Relaxed point defects in MgZrPt6 (P4/mmm)

Each is one defect in a periodic cell, named by the atoms that it adds and removes. Nearby atoms may have rearranged, and its site needn't be the most stable one. Unless it was free, the lattice is the bulk crystal's, which may come from another functional.

One Mg vacancy (Mg7Pt48Zr8), relaxed in r2SCAN:
63
Lattice="0 -7.9764 7.8932 -7.9764 0 7.8932 -15.9527 -15.9527 15.7864" pbc="T T T"
Zr -3.988 -3.988 3.947
Zr 0 -3.988 3.947
Pt -1.993 -1.993 3.94
Zr -3.988 0 3.947
Pt -3.985 -5.986 5.945
Pt -5.986 -3.985 5.945
Mg -7.976 -7.976 7.893
Mg -3.988 -7.976 7.893
Pt -5.981 -5.981 7.893
Pt -1.976 -6.001 7.893
Mg -7.976 -3.988 7.893
Mg -3.988 -3.988 7.893
Pt -6.001 -1.976 7.893
Pt -5.982 -7.976 9.848
Pt -1.966 -7.976 9.808
Pt -7.976 -5.982 9.848
Pt -3.985 -5.986 9.841
Pt -5.986 -3.985 9.841
Pt -7.976 -1.966 9.808
Zr -11.965 -11.965 11.84
Zr -7.976 -11.965 11.84
Pt -9.969 -9.969 11.846
Pt -5.984 -9.969 11.846
Zr -11.965 -7.976 11.84
Pt -9.969 -5.984 11.846
Zr -7.976 -7.976 11.857
Pt -11.967 -13.962 13.838
Pt -7.976 -13.959 13.832
Pt -13.962 -11.967 13.838
Pt -9.967 -11.962 13.838
Pt -11.962 -9.967 13.838
Pt -13.959 -7.976 13.832
Pt -7.976 -9.942 13.871
Pt -9.942 -7.976 13.871
Mg -11.964 -15.953 15.786
Pt -13.977 -13.977 15.786
Pt -9.972 -13.957 15.786
Mg -15.953 -11.964 15.786
Mg -11.965 -11.965 15.786
Pt -13.957 -9.972 15.786
Pt -9.952 -9.952 15.786
Pt -13.987 -15.953 17.702
Pt -9.97 -15.953 17.741
Pt -15.953 -13.987 17.702
Pt -11.967 -13.962 17.735
Pt -13.962 -11.967 17.735
Pt -9.967 -11.962 17.735
Pt -15.953 -9.97 17.741
Pt -11.962 -9.967 17.735
Pt -13.96 -17.945 19.727
Zr -15.953 -15.953 19.716
Pt -17.945 -13.96 19.727
Pt -13.96 -13.96 19.727
Pt -17.944 -19.944 21.731
Pt -19.944 -17.944 21.731
Pt -15.953 -17.947 21.725
Pt -17.947 -15.953 21.725
Pt -15.953 -21.963 21.764
Pt -21.963 -15.953 21.764
Pt -17.948 -17.948 23.68
Pt -17.944 -19.944 25.628
Pt -19.944 -17.944 25.628
Pt -21.937 -21.937 27.632
